Relaxed point defects in In3Al5O12 (Ia-3d)

Each is one defect in a periodic cell, named by the atoms that it adds and removes. Nearby atoms may have rearranged, and its site needn't be the most stable one. Unless it was free, the lattice is the bulk crystal's, which may come from another functional.

One interstitial H atom (Al20HIn12O48, charge +1), loosely relaxed in r2SCAN:
81
Lattice="5.9168 5.9168 -5.9168 5.9168 5.9168 5.9168 5.9168 -5.9168 -5.9168" pbc="T T T"
H 10.516 1.413 -10.359
O 11.23 0.65 -10.127
Al 8.889 2.942 -8.867
Al 10.295 -0.073 -8.79
O 13.012 2.287 -8.581
O 9.218 1.176 -8.213
Al 11.835 2.934 -7.417
O 8.267 3.327 -7.113
O 7.686 -0.35 -6.533
O 11.225 1.762 -6.267
O 12.44 4.129 -6.283
O 6.515 -4.131 -6.196
Al 8.894 -1.471 -5.934
In 8.877 1.492 -5.907
In 14.777 4.417 -5.93
Al 8.836 4.451 -5.888
Al 11.822 5.895 -5.917
O 6.546 1.794 -5.589
O 10.078 -0.338 -5.326
O 13.601 6.226 -5.318
O 7.628 5.586 -5.222
O 8.3 -2.602 -4.728
O 14.166 2.609 -4.73
O 9.481 3.306 -4.726
In 6.096 -2.74 -4.447
Al 5.916 2.965 -4.439
In 11.837 2.952 -4.438
O 6.285 -0.568 -4.16
O 12.188 0.6 -4.152
O 11.501 5.279 -4.147
O 8.546 1.188 -3.566
O 15.096 4.703 -3.552
O 9.238 7.1 -3.584
O 4.729 2.338 -3.305
O 7.108 3.571 -3.295
O 13.048 8.244 -3.319
In 4.443 0.014 -2.96
In 10.364 -0.01 -2.981
Al 8.886 2.958 -2.962
Al 10.373 5.912 -2.965
In 13.297 5.906 -2.961
Al 8.908 8.865 -2.954
Al 7.41 0.013 -2.945
In 7.452 5.9 -2.914
O 4.761 -2.337 -2.665
O 10.647 2.331 -2.615
O 13.014 3.547 -2.596
O 8.516 -1.212 -2.359
O 2.62 1.16 -2.346
O 9.243 4.724 -2.336
O 6.256 0.609 -1.766
O 5.631 5.312 -1.81
O 11.497 6.547 -1.779
In 5.921 2.935 -1.479
Al 11.819 2.945 -1.466
In 11.854 8.878 -1.487
O 8.264 2.64 -1.174
O 3.589 3.3 -1.195
O 9.492 8.525 -1.192
O 10.049 0.326 -0.682
O 4.114 -0.338 -0.594
O 7.703 6.257 -0.619
O 11.205 4.159 -0.333
Al 8.839 1.439 -0.057
Al 11.816 -0.014 -0.048
In 2.975 1.48 0.003
In 8.893 4.441 -0.009
Al 5.936 5.917 0.001
Al 11.838 5.953 -0.018
Al 8.884 7.396 0.005
O 5.306 1.76 0.347
O 6.535 4.139 0.327
O 11.201 10.074 0.347
O 10.075 6.269 0.622
O 9.561 2.452 1.207
Al 5.931 2.952 1.474
O 8.554 4.69 2.28
O 4.754 3.578 2.623
Al 7.417 5.884 2.931
Al 8.859 8.853 2.96
O 6.291 5.295 4.142

One interstitial H atom (Al20HIn12O48, charge -1), loosely relaxed in r2SCAN:
81
Lattice="5.9168 5.9168 -5.9168 5.9168 5.9168 5.9168 5.9168 -5.9168 -5.9168" pbc="T T T"
O 11.511 0.525 -10.166
Al 8.899 -2.924 -8.899
Al 10.396 0.155 -8.818
O 13.095 2.427 -8.564
H 11.159 1.512 -8.281
O 9.025 1.158 -8.227
Al 11.744 2.821 -7.462
O 8.246 3.329 -7.119
O 7.656 -0.378 -6.512
O 6.543 -4.146 -6.297
O 12.404 4.101 -6.333
O 11.169 1.798 -6.103
Al 8.869 -1.487 -5.94
Al 11.815 0.002 -5.914
In 8.846 1.48 -5.915
Al 8.881 4.449 -5.934
In 14.794 4.442 -5.942
O 6.532 1.764 -5.596
O 10.051 -0.362 -5.308
O 7.698 5.584 -5.338
O 13.6 6.232 -5.343
O 8.27 -2.624 -4.76
O 14.197 2.65 -4.749
O 9.45 3.335 -4.723
Al 5.917 2.967 -4.464
In 11.828 2.994 -4.454
In 5.898 -3.012 -4.417
O 6.263 -0.603 -4.163
O 11.486 5.297 -4.168
O 12.174 0.596 -4.141
O 8.531 1.2 -3.591
O 15.188 4.783 -3.557
O 9.229 7.108 -3.603
O 4.731 2.342 -3.332
O 7.099 3.57 -3.32
O 12.99 8.287 -3.322
Al 8.893 -2.935 -2.989
In 4.444 -0.012 -2.975
Al 7.398 -0.001 -2.976
In 10.361 0.018 -2.977
Al 8.863 2.978 -2.969
Al 10.341 5.913 -2.978
In 13.303 5.879 -2.976
In 7.357 5.962 -2.968
O 4.689 -2.224 -2.629
O 10.642 2.372 -2.633
O 13.022 3.584 -2.636
O 8.564 -1.158 -2.361
O 2.63 1.186 -2.386
O 9.189 4.752 -2.339
O 6.267 0.632 -1.793
O 5.567 5.219 -1.757
O 11.484 6.509 -1.786
In 5.905 2.979 -1.501
Al 11.833 2.968 -1.489
In 11.831 8.86 -1.514
O 8.271 2.624 -1.186
O 3.564 3.287 -1.206
O 9.512 8.53 -1.215
O 10.068 0.348 -0.658
O 4.142 -0.318 -0.623
O 7.654 6.305 -0.632
O 11.185 4.123 -0.332
Al 5.917 -0.025 -0.045
In 2.953 1.484 -0.017
Al 8.877 1.464 -0.013
In 8.855 4.438 -0.001
Al 11.826 5.898 -0.006
Al 8.869 7.414 -0.024
O 5.315 1.776 0.312
O 6.551 4.157 0.338
O 11.219 10.035 0.281
O 10.046 6.261 0.588
O 9.492 2.562 1.211
Al 5.905 2.97 1.452
O 8.506 4.721 2.286
O 4.721 3.587 2.585
Al 7.403 5.911 2.941
Al 8.848 2.964 2.955
O 6.268 5.295 4.123
Al 5.929 5.895 5.87
